Relaxed structures from a DFT study of S substituting for Co at the coincidence interface of B20 CoSi(001) with Ta-terminated WC-type TaN(0001)

They can include metastable forms and reference structures, such as a clean host or a free molecule. Learned potentials proposed many of the starting structures, and made any amorphous part.

A periodic cell (Co79N63SSi80Ta84), relaxed in r2SCAN with the first 74 atoms held:
307
Lattice="8.7644 0 0 -4.3822 17.5288 0 -0.3116 -1.0505 22.454" pbc="T T T"
Co 3.882 3.992 0.503
Co -0.502 4.121 0.508
Co 3.947 8.681 0.545
Co -0.561 8.758 0.528
Si 7.466 1.862 0.631
Si 3.067 6.29 0.577
Si -1.336 6.476 0.585
Si 2.982 1.716 0.663
Si 3.086 10.933 0.671
Si -1.466 11.014 0.71
Co -0.606 13.179 0.732
Co -0.593 17.106 0.742
Co 4.016 17.264 0.721
Co 4.055 13.082 0.756
Si 3.081 15.164 0.82
Si 1.692 13.062 0.906
Si -1.637 15.138 0.925
Si 1.684 17.248 0.906
Si 1.688 8.6 0.998
Si 1.69 4.043 1.128
Si 6.053 4.155 1.085
Co 0.833 6.434 1.306
Co 5.19 6.435 1.349
Si 6.054 8.641 1.275
Co 0.816 10.894 1.315
Co 5.2 1.917 1.366
Co 0.803 1.946 1.489
Co 0.853 15.151 1.524
Si -2.711 17.23 1.525
Co 5.17 10.843 1.577
Si -2.705 12.961 1.594
Co -3.662 15.147 1.78
N -0.018 4.941 19.437
N -0.019 -0.039 19.543
N 2.909 -0.026 19.532
N 5.828 0.007 19.532
N 7.292 2.448 19.5
N 1.429 2.474 19.473
N 4.379 2.505 19.486
N 2.913 4.954 19.464
N 5.825 4.983 19.461
N -1.473 7.415 19.494
N 1.437 7.44 19.463
N 4.38 7.473 19.518
N 0.001 9.927 19.483
N 2.921 9.933 19.542
N -2.922 9.959 19.544
N -1.463 12.439 19.6
N 1.44 12.474 19.552
N 4.381 12.469 19.633
N -2.93 14.991 19.624
N 0.008 15.025 19.561
N 2.909 14.967 19.618
Ta -1.467 4.138 20.834
Ta 2.89 1.722 20.862
Ta 2.886 6.648 20.875
Ta -1.422 9.074 20.869
Ta 4.372 -0.806 21.004
Ta 7.263 -0.847 20.96
Ta 0.023 1.628 21.005
Ta 5.803 1.726 21.044
Ta 1.437 4.118 21.017
Ta 4.364 4.226 20.956
Ta 0.008 6.552 20.969
Ta 5.821 6.644 21.05
Ta 1.441 9.048 21.025
Ta 4.381 9.159 21.033
Ta 0.008 11.543 21.02
Ta 2.894 11.606 20.99
Ta -1.439 14.159 20.99
Ta 1.46 -0.855 21.132
Ta 1.414 14.095 21.057
Ta -2.907 11.592 21.153
Ta 4.412 14.145 21.185
Co -1.393 5.436 2.611
Co 3.002 5.397 2.642
Co 7.349 0.994 2.725
Si 3.895 3.24 2.726
Si -0.523 3.28 2.727
Si -0.487 7.727 2.707
Si 3.863 7.704 2.716
Co 2.952 9.836 2.701
Co -1.381 9.888 2.741
Co 3.032 1.01 2.812
Si -0.462 12.1 2.862
Si 3.829 12.078 2.908
Co 2.946 14.159 2.877
Si -0.476 16.389 2.934
Co -1.378 14.206 2.974
Si 3.802 16.438 2.955
Si 0.859 5.482 3.453
Si 5.251 5.48 3.469
Si 0.846 9.89 3.524
Si 0.847 1.081 3.626
Si 5.258 1.054 3.57
Co 1.752 3.221 3.591
Co 6.123 3.217 3.565
Co 1.732 7.642 3.577
Co 6.128 7.644 3.571
Si 5.237 9.873 3.62
Si 0.859 14.215 3.698
Co -2.644 12.001 3.777
Co 1.716 11.992 3.769
Si -3.548 14.227 3.814
Co 1.724 16.343 3.789
Co -2.643 16.364 3.816
Co -0.452 4.168 4.826
Co 3.954 4.157 4.83
Si 7.44 1.922 4.941
Si -1.321 6.311 4.87
Si 3.056 6.303 4.856
Co 3.923 8.539 4.884
Co -0.465 8.555 4.877
Co 3.953 -0.227 5.017
Co 8.312 -0.225 5.015
Si 3.061 1.916 4.962
Si -1.32 10.679 5.039
Si 3.039 10.662 5.025
Co -0.455 12.905 5.071
Co 3.904 12.893 5.071
Si -1.326 15.057 5.141
Si 3.043 15.053 5.137
Si 1.674 4.122 5.68
Si 6.094 4.104 5.693
Co 0.796 6.358 5.731
Co 5.208 6.362 5.729
Si 1.67 8.492 5.735
Co 0.804 1.973 5.813
Co 5.237 1.956 5.809
Si 6.081 8.489 5.762
Si 1.67 -0.26 5.881
Co 0.794 10.708 5.903
Co 5.183 10.715 5.907
Si -2.705 12.849 5.933
Si 1.679 12.837 5.924
Si 1.697 17.229 5.881
Co -3.587 15.112 5.997
Co 0.826 15.085 5.982
Si 3.906 3.289 7.025
Co -1.363 5.418 6.994
Co 3.005 5.432 6.964
Co 3.021 1.062 7.094
Co 7.423 1.056 7.075
Si 3.889 7.655 7.098
Co 2.975 9.767 7.133
Si -0.491 3.289 7.172
Si -0.518 7.636 7.172
Co -1.386 9.766 7.162
Si -0.484 16.431 7.23
Si -0.514 12.006 7.312
Si 3.862 11.995 7.312
Co -1.399 14.17 7.26
Co 2.991 14.154 7.271
Si 3.922 16.501 7.358
Si 5.307 5.49 7.828
Co 1.75 3.282 7.873
Si 0.831 5.455 7.861
Co 1.697 7.596 7.934
Si 0.804 1.125 8.046
Si 5.345 1.119 7.972
Co 6.184 3.231 7.971
Co 6.147 7.567 8.027
Si 0.83 9.791 8.023
Si 5.264 9.821 8.016
Co 1.716 11.919 8.142
Si -3.546 14.242 8.116
Si 0.835 14.213 8.102
Co -2.616 16.447 8.121
Co -2.643 11.948 8.169
Co 1.806 16.381 8.179
Co 4.001 4.209 9.051
Co 3.952 -0.136 9.245
Si 3.042 6.292 9.211
Co 3.927 8.516 9.239
Si 3.091 2.053 9.252
Co -0.506 4.275 9.341
Co -0.484 8.483 9.409
Co 3.879 12.849 9.49
Co -0.482 12.922 9.475
Si 3.029 10.579 9.636
Si 2.939 14.877 9.648
Si -1.347 15.138 9.558
Si -1.34 10.665 9.711
Si 1.986 4.24 9.938
Si -1.364 6.335 9.871
Si 6 4.271 10.041
Si 1.942 0.091 10.11
Co 5.102 2.096 10.083
Co 0.972 2.24 10.11
Si 7.432 2.305 10.084
Co 0.946 6.236 10.071
Co 5.036 6.338 10.075
Si 1.8 8.327 10.091
Si 5.921 -0.115 10.211
Si 6.001 8.408 10.155
Si -2.709 12.92 10.231
Co -3.543 15.159 10.24
Co 0.84 10.498 10.293
Co 5.215 10.631 10.29
Si 1.629 12.746 10.255
Co 0.77 15.179 10.268
S 4.115 17.015 10.581
Ta 4.341 4.151 12.116
Ta 2.899 6.638 12.136
Ta 2.889 1.61 12.162
Ta 4.33 9.148 12.238
Ta -1.449 9.254 12.228
Ta -1.495 14.179 12.243
Ta -0.023 1.574 12.311
Ta 5.843 1.613 12.321
Ta 7.314 4.1 12.277
Ta 1.4 4.157 12.304
Ta -0.034 6.678 12.272
Ta 5.869 6.667 12.296
Ta 2.926 11.635 12.261
Ta -0.006 11.757 12.313
Ta 4.324 14.088 12.334
Ta -0.066 16.671 12.283
Ta 1.458 9.234 12.398
Ta -2.962 11.671 12.449
Ta 1.442 14.168 12.418
Ta -2.988 16.611 12.422
Ta 2.789 16.552 12.432
N 1.432 2.437 13.709
N 4.355 2.464 13.678
N -0.034 5.008 13.745
N 2.905 4.982 13.665
N 5.822 4.962 13.684
N -1.475 7.525 13.736
N 1.446 7.484 13.725
N 4.372 7.481 13.712
N -0.047 -0.078 13.83
N 5.781 -0.058 13.804
N 2.877 -0.048 13.764
N 7.297 2.463 13.761
N -0.028 10.026 13.775
N 2.923 9.99 13.785
N 5.823 9.972 13.766
N -1.481 12.508 13.814
N 1.437 12.468 13.816
N -2.962 14.941 13.805
N -0.043 14.995 13.791
N 4.366 12.47 13.853
N 2.896 14.945 13.885
Ta 2.896 1.629 15.148
Ta 1.442 4.135 15.147
Ta 4.361 4.135 15.112
Ta 2.908 6.642 15.127
Ta -0.024 1.622 15.198
Ta 5.813 1.629 15.187
Ta 7.283 4.137 15.158
Ta 5.825 6.643 15.157
Ta -0.016 6.653 15.161
Ta 1.447 9.146 15.207
Ta 4.37 9.142 15.188
Ta -1.477 9.151 15.181
Ta 2.905 11.646 15.235
Ta -0.021 11.654 15.23
Ta -1.486 14.151 15.235
Ta -2.951 16.642 15.248
Ta -0.037 16.652 15.217
Ta -2.936 11.647 15.264
Ta 1.433 14.142 15.269
Ta 4.359 14.139 15.274
Ta 2.891 16.644 15.263
N 1.442 2.465 16.608
N 4.359 2.47 16.598
N 7.281 2.457 16.62
N -0.013 4.967 16.595
N 2.906 4.967 16.578
N 5.818 4.97 16.587
N -1.479 7.468 16.611
N 1.449 7.467 16.607
N 4.368 7.471 16.609
N -0.013 9.975 16.647
N -0.018 -0.048 16.677
N 2.896 -0.042 16.653
N 5.814 -0.038 16.666
N 2.914 9.973 16.657
N 5.826 9.971 16.661
N -1.478 12.481 16.697
N 1.446 12.474 16.691
N 4.367 12.477 16.715
N -2.942 14.976 16.712
N -0.026 14.984 16.691
N 2.906 14.972 16.717
Ta 2.904 1.634 18.048
Ta -1.481 4.131 18.026
Ta 1.446 4.133 18.046
Ta 4.366 4.14 18.034
Ta -0.014 6.625 18.046
Ta 2.91 6.63 18.032
Ta -0.02 1.626 18.082
Ta 5.822 1.636 18.084
Ta 5.825 6.635 18.063
Ta -1.475 9.127 18.066
Ta 1.454 9.13 18.087
Ta 4.374 9.136 18.1
Ta -0.011 11.636 18.12
Ta 2.913 11.636 18.132
Ta -1.473 14.146 18.149
Ta -2.939 16.652 18.148
Ta -0.018 16.665 18.114
Ta 2.903 16.652 18.127
Ta -2.933 11.64 18.164
Ta 1.446 14.147 18.15
Ta 4.371 14.142 18.191

A periodic cell (Co79N63SSi80Ta84), relaxed in r2SCAN with the first 74 atoms held:
307
Lattice="8.7644 0 0 -4.3822 17.5288 0 -0.3116 -1.0505 22.454" pbc="T T T"
Co 3.882 3.992 0.503
Co -0.502 4.121 0.508
Co 3.947 8.681 0.545
Co -0.561 8.758 0.528
Si 7.466 1.862 0.631
Si 3.067 6.29 0.577
Si -1.336 6.476 0.585
Si 2.982 1.716 0.663
Si 3.086 10.933 0.671
Si -1.466 11.014 0.71
Co -0.606 13.179 0.732
Co -0.593 17.106 0.742
Co 4.016 17.264 0.721
Co 4.055 13.082 0.756
Si 3.081 15.164 0.82
Si 1.692 13.062 0.906
Si -1.637 15.138 0.925
Si 1.684 17.248 0.906
Si 1.688 8.6 0.998
Si 1.69 4.043 1.128
Si 6.053 4.155 1.085
Co 0.833 6.434 1.306
Co 5.19 6.435 1.349
Si 6.054 8.641 1.275
Co 0.816 10.894 1.315
Co 5.2 1.917 1.366
Co 0.803 1.946 1.489
Co 0.853 15.151 1.524
Si -2.711 17.23 1.525
Co 5.17 10.843 1.577
Si -2.705 12.961 1.594
Co -3.662 15.147 1.78
N -0.018 4.941 19.437
N -0.019 -0.039 19.543
N 2.909 -0.026 19.532
N 5.828 0.007 19.532
N 7.292 2.448 19.5
N 1.429 2.474 19.473
N 4.379 2.505 19.486
N 2.913 4.954 19.464
N 5.825 4.983 19.461
N -1.473 7.415 19.494
N 1.437 7.44 19.463
N 4.38 7.473 19.518
N 0.001 9.927 19.483
N 2.921 9.933 19.542
N -2.922 9.959 19.544
N -1.463 12.439 19.6
N 1.44 12.474 19.552
N 4.381 12.469 19.633
N -2.93 14.991 19.624
N 0.008 15.025 19.561
N 2.909 14.967 19.618
Ta -1.467 4.138 20.834
Ta 2.89 1.722 20.862
Ta 2.886 6.648 20.875
Ta -1.422 9.074 20.869
Ta 4.372 -0.806 21.004
Ta 7.263 -0.847 20.96
Ta 0.023 1.628 21.005
Ta 5.803 1.726 21.044
Ta 1.437 4.118 21.017
Ta 4.364 4.226 20.956
Ta 0.008 6.552 20.969
Ta 5.821 6.644 21.05
Ta 1.441 9.048 21.025
Ta 4.381 9.159 21.033
Ta 0.008 11.543 21.02
Ta 2.894 11.606 20.99
Ta -1.439 14.159 20.99
Ta 1.46 -0.855 21.132
Ta 1.414 14.095 21.057
Ta -2.907 11.592 21.153
Ta 4.412 14.145 21.185
Co -1.393 5.443 2.609
Co 2.999 5.407 2.635
Co 7.335 0.991 2.719
Si 3.884 3.243 2.717
Si -0.538 3.28 2.712
Si -0.482 7.747 2.694
Si 3.867 7.723 2.703
Co -1.377 9.907 2.737
Co 2.957 9.859 2.7
Co 3.021 1.016 2.815
Si -0.458 12.122 2.86
Si 3.834 12.1 2.905
Co 2.943 14.175 2.883
Si -0.481 16.401 2.94
Co -1.38 14.22 2.977
Si 3.798 16.441 2.96
Si 0.862 5.497 3.44
Si 5.244 5.497 3.455
Si 0.851 9.926 3.514
Si 0.836 1.08 3.622
Si 5.236 1.065 3.57
Co 1.735 3.228 3.565
Co 6.104 3.233 3.557
Co 1.735 7.675 3.552
Co 6.128 7.673 3.556
Si 5.247 9.907 3.616
Si 0.854 14.246 3.706
Co -2.64 12.034 3.779
Co 1.717 12.031 3.77
Si -3.546 14.252 3.82
Co -2.651 16.379 3.817
Co 1.714 16.369 3.804
Co -0.465 4.169 4.803
Co 3.921 4.175 4.806
Si -1.308 6.346 4.82
Si 3.056 6.34 4.827
Si 7.397 1.888 4.892
Co -0.449 8.588 4.856
Co 3.935 8.578 4.858
Co 3.923 -0.2 5.038
Co 8.292 -0.209 5.033
Si 3.032 1.941 4.969
Si -1.306 10.719 5.025
Si 3.052 10.71 5.011
Co -0.457 12.943 5.075
Co 3.907 12.933 5.072
Si 3.031 15.078 5.144
Si -1.333 15.088 5.156
Si 1.678 4.144 5.647
Si 6.012 4.163 5.673
Co 0.819 6.404 5.688
Co 5.199 6.414 5.689
Si 6.103 8.534 5.739
Si 1.691 8.556 5.701
Co 0.806 1.996 5.805
Co 5.191 1.976 5.802
Si 6.048 -0.261 5.896
Si 1.659 -0.248 5.885
Co 0.804 10.766 5.887
Co 5.194 10.769 5.893
Si -2.696 12.897 5.942
Si 1.681 12.896 5.926
Co -3.592 15.144 6.018
Co 0.805 15.131 5.997
Si -0.761 3.264 6.888
Co -1.352 5.514 6.893
Co 3.011 5.462 6.921
Co 2.969 1.113 7.132
Co 7.374 1.094 7.111
Si 3.812 3.305 7.061
Si 3.93 7.726 7.052
Co -1.367 9.823 7.136
Co 3.002 9.847 7.111
Si -0.493 7.708 7.15
Si -0.504 12.067 7.321
Si 3.881 12.072 7.319
Co -1.402 14.222 7.293
Co 2.986 14.223 7.281
Si -0.511 16.469 7.292
Si 3.866 16.485 7.379
Si 5.334 5.539 7.802
Si 0.872 5.691 7.845
Co 6.06 3.273 7.939
Co 1.755 7.732 7.891
Si 0.834 1.133 7.992
Si 5.259 1.166 7.991
Co 6.187 7.609 8.005
Si 0.839 9.879 8.008
Si 5.308 9.901 7.99
Co 1.726 12.008 8.137
Si 0.858 14.282 8.138
Co -2.625 12.019 8.191
Si -3.548 14.297 8.15
Co 1.756 16.447 8.183
Co -2.66 16.469 8.152
S 0.46 3.7 8.564
Co 4.034 4.252 9.051
Si 3.096 6.349 9.101
Si 3.054 2.138 9.201
Co 3.994 8.591 9.169
Co 3.908 -0.062 9.338
Co -0.48 8.582 9.406
Co -0.479 12.999 9.495
Co 3.889 12.994 9.499
Co 8.274 -0.003 9.579
Si 3.072 10.688 9.567
Si -1.35 15.222 9.633
Si -1.32 10.75 9.78
Si 3.018 15.158 9.829
Si 6.079 4.34 10.045
Si -1.336 6.475 9.972
Si 1.934 8.492 10.02
Co 5.077 2.216 10.127
Co 0.994 2.331 10.071
Co 5.056 6.405 10.058
Co 1.076 6.454 10.053
Si 6.006 8.479 10.132
Si 5.989 -0.026 10.213
Si 1.764 0.101 10.168
Si 7.369 2.176 10.17
Si 2.266 4.419 10.236
Si 1.658 12.828 10.243
Co 0.893 10.561 10.257
Co 5.216 10.694 10.271
Si -2.723 13.004 10.253
Co 0.771 15.223 10.315
Co -3.516 15.293 10.335
Co -0.344 4.45 10.353
Ta 2.899 1.597 12.168
Ta 4.339 4.158 12.155
Ta 2.878 6.598 12.16
Ta 4.307 9.121 12.203
Ta -1.449 9.222 12.235
Ta 2.919 11.627 12.247
Ta -0.02 1.516 12.31
Ta -0.074 6.585 12.304
Ta 5.861 6.633 12.302
Ta 0.006 11.729 12.306
Ta 4.355 14.072 12.326
Ta -1.451 14.168 12.251
Ta 2.929 16.57 12.284
Ta -0.012 16.679 12.287
Ta 5.825 1.581 12.361
Ta 7.231 4.03 12.393
Ta 1.36 4.081 12.403
Ta 1.43 9.169 12.371
Ta -2.938 11.652 12.436
Ta 1.481 14.171 12.42
Ta -2.967 16.595 12.43
N 1.435 2.398 13.749
N 4.346 2.446 13.706
N 2.893 4.962 13.701
N 5.79 4.954 13.748
N 1.434 7.446 13.729
N -1.479 7.495 13.746
N 4.357 7.471 13.708
N -0.016 -0.099 13.831
N 2.902 -0.059 13.77
N 5.823 -0.095 13.787
N 7.294 2.402 13.817
N -0.066 4.956 13.789
N -0.024 10.01 13.768
N 2.912 9.966 13.752
N 5.825 9.955 13.758
N -1.467 12.497 13.809
N 1.45 12.46 13.803
N 4.379 12.451 13.841
N -2.933 14.928 13.806
N 2.93 14.949 13.836
N -0.016 14.983 13.786
Ta 4.352 4.118 15.141
Ta 2.9 6.628 15.137
Ta -0.02 1.596 15.213
Ta 2.903 1.609 15.163
Ta 5.819 1.601 15.207
Ta 1.436 4.114 15.185
Ta 7.271 4.113 15.204
Ta -0.025 6.634 15.178
Ta 5.815 6.633 15.169
Ta -1.478 9.137 15.181
Ta 1.443 9.131 15.195
Ta 4.365 9.13 15.176
Ta -0.013 11.642 15.225
Ta 2.911 11.632 15.221
Ta -1.469 14.137 15.234
Ta -0.017 16.635 15.214
Ta 2.906 16.626 15.232
Ta -2.931 11.634 15.256
Ta 1.451 14.132 15.257
Ta 4.374 14.126 15.262
Ta -2.933 16.625 15.251
N 1.442 2.446 16.626
N 7.283 2.436 16.641
N 4.36 2.455 16.613
N -0.016 4.956 16.616
N 2.903 4.958 16.595
N 5.81 4.963 16.608
N -1.484 7.461 16.617
N 1.446 7.461 16.61
N 4.363 7.466 16.611
N -0.011 9.966 16.642
N 2.913 9.964 16.648
N -0.014 -0.066 16.678
N 2.906 -0.057 16.657
N 5.827 -0.058 16.664
N 5.825 9.963 16.655
N -1.472 12.471 16.693
N 1.454 12.466 16.683
N 4.372 12.467 16.706
N -2.933 14.963 16.709
N -0.014 14.973 16.686
N 2.916 14.964 16.704
Ta -1.483 4.123 18.041
Ta 4.364 4.134 18.045
Ta 2.908 6.628 18.037
Ta -0.018 1.615 18.089
Ta 2.906 1.624 18.055
Ta 5.824 1.627 18.09
Ta 1.445 4.127 18.058
Ta -0.016 6.622 18.053
Ta 5.822 6.633 18.069
Ta -1.475 9.125 18.066
Ta 1.453 9.128 18.084
Ta 4.373 9.133 18.097
Ta -0.008 11.632 18.117
Ta 2.915 11.632 18.127
Ta -1.468 14.139 18.148
Ta 1.451 14.141 18.145
Ta -2.935 16.643 18.148
Ta 2.907 16.643 18.122
Ta -0.013 16.656 18.113
Ta -2.931 11.635 18.161
Ta 4.374 14.136 18.186

A periodic cell (Co79N63SSi80Ta84), relaxed in r2SCAN with the first 74 atoms held:
307
Lattice="8.7644 0 0 -4.3822 17.5288 0 -0.3116 -1.0505 22.454" pbc="T T T"
Co 3.882 3.992 0.503
Co -0.502 4.121 0.508
Co 3.947 8.681 0.545
Co -0.561 8.758 0.528
Si 7.466 1.862 0.631
Si 3.067 6.29 0.577
Si -1.336 6.476 0.585
Si 2.982 1.716 0.663
Si 3.086 10.933 0.671
Si -1.466 11.014 0.71
Co -0.606 13.179 0.732
Co -0.593 17.106 0.742
Co 4.016 17.264 0.721
Co 4.055 13.082 0.756
Si 3.081 15.164 0.82
Si 1.692 13.062 0.906
Si -1.637 15.138 0.925
Si 1.684 17.248 0.906
Si 1.688 8.6 0.998
Si 1.69 4.043 1.128
Si 6.053 4.155 1.085
Co 0.833 6.434 1.306
Co 5.19 6.435 1.349
Si 6.054 8.641 1.275
Co 0.816 10.894 1.315
Co 5.2 1.917 1.366
Co 0.803 1.946 1.489
Co 0.853 15.151 1.524
Si -2.711 17.23 1.525
Co 5.17 10.843 1.577
Si -2.705 12.961 1.594
Co -3.662 15.147 1.78
N -0.018 4.941 19.437
N -0.019 -0.039 19.543
N 2.909 -0.026 19.532
N 5.828 0.007 19.532
N 7.292 2.448 19.5
N 1.429 2.474 19.473
N 4.379 2.505 19.486
N 2.913 4.954 19.464
N 5.825 4.983 19.461
N -1.473 7.415 19.494
N 1.437 7.44 19.463
N 4.38 7.473 19.518
N 0.001 9.927 19.483
N 2.921 9.933 19.542
N -2.922 9.959 19.544
N -1.463 12.439 19.6
N 1.44 12.474 19.552
N 4.381 12.469 19.633
N -2.93 14.991 19.624
N 0.008 15.025 19.561
N 2.909 14.967 19.618
Ta -1.467 4.138 20.834
Ta 2.89 1.722 20.862
Ta 2.886 6.648 20.875
Ta -1.422 9.074 20.869
Ta 4.372 -0.806 21.004
Ta 7.263 -0.847 20.96
Ta 0.023 1.628 21.005
Ta 5.803 1.726 21.044
Ta 1.437 4.118 21.017
Ta 4.364 4.226 20.956
Ta 0.008 6.552 20.969
Ta 5.821 6.644 21.05
Ta 1.441 9.048 21.025
Ta 4.381 9.159 21.033
Ta 0.008 11.543 21.02
Ta 2.894 11.606 20.99
Ta -1.439 14.159 20.99
Ta 1.46 -0.855 21.132
Ta 1.414 14.095 21.057
Ta -2.907 11.592 21.153
Ta 4.412 14.145 21.185
Co -1.394 5.438 2.61
Co 2.997 5.399 2.641
Co 7.341 1.001 2.732
Si 3.888 3.243 2.73
Si -0.529 3.28 2.731
Si -0.486 7.737 2.698
Si 3.863 7.712 2.709
Co 2.952 9.85 2.699
Co -1.381 9.9 2.736
Co 3.022 1.017 2.819
Si -0.464 12.118 2.858
Si 3.83 12.096 2.902
Co 2.94 14.174 2.881
Si -0.483 16.401 2.942
Co -1.385 14.221 2.977
Si 3.8 16.448 2.964
Si 0.856 5.489 3.452
Si 5.247 5.484 3.463
Si 0.846 9.914 3.515
Si 0.832 1.089 3.636
Si 5.244 1.064 3.579
Co 1.741 3.228 3.6
Co 6.115 3.222 3.573
Co 1.732 7.656 3.565
Co 6.129 7.659 3.559
Si 5.24 9.894 3.615
Si 0.85 14.243 3.705
Co -2.646 12.028 3.774
Co 1.711 12.025 3.76
Si -3.551 14.251 3.819
Co -2.655 16.385 3.824
Co 1.714 16.368 3.8
Co -0.464 4.178 4.83
Co 3.939 4.173 4.835
Si 3.049 6.32 4.847
Si -1.316 6.329 4.854
Co -0.466 8.578 4.858
Co 3.925 8.562 4.866
Co 3.926 -0.206 5.037
Co 8.284 -0.204 5.041
Si 3.041 1.931 4.974
Si 7.415 1.929 4.968
Si -1.317 10.71 5.022
Si 3.041 10.699 5
Co -0.466 12.936 5.069
Co 3.9 12.926 5.065
Si 3.025 15.074 5.139
Si -1.34 15.084 5.153
Si 1.669 4.149 5.685
Si 6.082 4.123 5.689
Co 0.802 6.381 5.716
Co 5.211 6.389 5.694
Si 1.668 8.531 5.705
Si 6.088 8.524 5.74
Co 0.786 1.995 5.83
Co 5.203 1.972 5.815
Si 6.054 -0.268 5.898
Si 1.646 -0.247 5.899
Co 0.79 10.758 5.882
Co 5.183 10.763 5.883
Si -2.707 12.889 5.936
Si 1.671 12.883 5.917
Co -3.601 15.138 6.014
Co 0.797 15.121 5.992
Si 3.885 3.313 7.049
Co -1.347 5.455 6.98
Co 3.018 5.474 6.978
Co 2.974 1.088 7.132
Co 7.374 1.083 7.147
Si -0.516 7.685 7.141
Si 3.916 7.707 7.058
Co -1.379 9.81 7.132
Co 2.96 9.83 7.082
Si -0.519 3.324 7.156
Si -0.519 12.054 7.313
Si 3.864 12.054 7.312
Co -1.414 14.21 7.285
Co 2.974 14.203 7.269
Si -0.527 16.455 7.284
Si 3.851 16.473 7.36
Si 5.324 5.516 7.763
Co 1.731 3.31 7.889
Si 0.818 5.509 7.862
Co 1.665 7.686 7.893
Si 5.241 1.139 7.98
Si 0.795 1.178 8.024
Co 6.137 3.243 7.952
Co 6.183 7.563 8.036
Si 0.824 9.864 8.007
Si 5.299 9.894 7.973
Co 1.71 11.988 8.132
Si -3.561 14.287 8.145
Si 0.845 14.259 8.131
Co -2.679 16.465 8.148
Co -2.637 12.008 8.181
Co 1.74 16.409 8.173
Co 4.054 4.289 9.097
Si 3.037 6.439 9.071
Co 3.95 8.621 9.113
Co 3.888 -0.108 9.335
Si 3.012 2.045 9.319
Co -0.493 4.264 9.341
Co -0.462 8.557 9.397
Co 8.258 -0.077 9.538
Co -0.496 12.975 9.486
Co 3.875 12.976 9.493
Si 3.037 10.669 9.568
Si -1.366 15.196 9.614
Si -1.309 6.399 9.81
Si -1.344 10.71 9.762
Si 3.001 15.125 9.832
Si 7.406 2.05 9.858
Si 1.914 4.284 9.893
Si 6.093 4.07 10.037
Co 5.035 2.108 10.116
Co 0.906 2.254 10.136
Co 0.997 6.337 10.085
Si 1.902 8.425 10.06
Si 5.949 8.433 10.115
Si 5.982 -0.072 10.204
Si 1.735 0.057 10.174
Si 1.64 12.811 10.241
Si -2.735 12.99 10.248
Co 0.867 10.541 10.273
Co 5.193 10.695 10.261
Co 0.751 15.196 10.313
Co -3.527 15.279 10.33
S 4.381 5.879 10.632
Ta 2.903 1.57 12.166
Ta 4.364 4.087 12.213
Ta 4.306 9.125 12.209
Ta -1.471 9.216 12.225
Ta 2.914 11.627 12.249
Ta -1.456 14.161 12.249
Ta -0.011 1.519 12.28
Ta 5.863 1.579 12.33
Ta 1.381 4.107 12.283
Ta 7.316 4.065 12.257
Ta -0.063 6.636 12.279
Ta 2.854 6.629 12.288
Ta 5.86 6.663 12.278
Ta -0.005 11.726 12.307
Ta 4.353 14.067 12.329
Ta 2.93 16.561 12.277
Ta -0.008 16.668 12.285
Ta 1.431 9.197 12.392
Ta -2.947 11.646 12.432
Ta 1.479 14.163 12.419
Ta -2.965 16.584 12.44
N 1.445 2.411 13.711
N 4.369 2.421 13.708
N 5.824 4.935 13.703
N -0.035 4.982 13.748
N 2.897 4.951 13.71
N -1.487 7.505 13.742
N 4.352 7.475 13.735
N -0.012 -0.1 13.824
N 2.906 -0.065 13.771
N 5.831 -0.093 13.773
N 7.308 2.436 13.763
N 1.412 7.468 13.761
N -0.041 10.015 13.768
N 2.903 9.973 13.771
N 5.816 9.956 13.764
N -1.473 12.495 13.81
N 1.445 12.46 13.806
N 4.376 12.452 13.844
N -2.934 14.923 13.811
N 2.929 14.947 13.835
N -0.017 14.982 13.785
Ta 4.363 4.114 15.137
Ta -0.013 1.605 15.19
Ta 2.909 1.61 15.153
Ta 5.83 1.604 15.187
Ta 1.441 4.113 15.152
Ta 7.285 4.118 15.156
Ta -0.028 6.634 15.17
Ta 2.899 6.627 15.162
Ta 5.819 6.629 15.158
Ta -1.486 9.14 15.181
Ta 1.436 9.137 15.207
Ta 4.363 9.132 15.186
Ta -0.018 11.646 15.226
Ta 2.908 11.635 15.226
Ta -1.47 14.138 15.234
Ta -0.013 16.638 15.21
Ta 2.91 16.63 15.225
Ta -2.935 11.636 15.258
Ta 1.45 14.133 15.256
Ta 4.373 14.127 15.263
Ta -2.93 16.627 15.25
N 7.289 2.444 16.62
N 1.446 2.451 16.611
N 4.368 2.454 16.606
N -0.014 4.954 16.599
N 2.903 4.952 16.592
N 5.821 4.96 16.592
N -1.486 7.459 16.614
N 1.441 7.461 16.618
N 4.367 7.464 16.615
N -0.016 9.968 16.646
N -0.012 -0.061 16.671
N 2.909 -0.054 16.654
N 5.831 -0.053 16.657
N 2.911 9.966 16.654
N 5.823 9.964 16.659
N -1.474 12.473 16.695
N 1.451 12.468 16.685
N 4.371 12.469 16.709
N -2.933 14.965 16.709
N -0.013 14.975 16.686
N 2.916 14.967 16.703
Ta 2.908 1.626 18.05
Ta -1.48 4.123 18.027
Ta 1.445 4.126 18.049
Ta 4.368 4.133 18.04
Ta -0.017 6.62 18.049
Ta 2.908 6.626 18.04
Ta -0.016 1.618 18.079
Ta 5.828 1.628 18.082
Ta 5.824 6.63 18.066
Ta -1.476 9.124 18.066
Ta 1.452 9.128 18.087
Ta 4.373 9.133 18.1
Ta -0.009 11.633 18.118
Ta 2.914 11.633 18.129
Ta -1.468 14.141 18.148
Ta 1.451 14.143 18.145
Ta -2.934 16.646 18.146
Ta 2.909 16.646 18.119
Ta -0.011 16.659 18.111
Ta -2.932 11.636 18.162
Ta 4.374 14.138 18.186
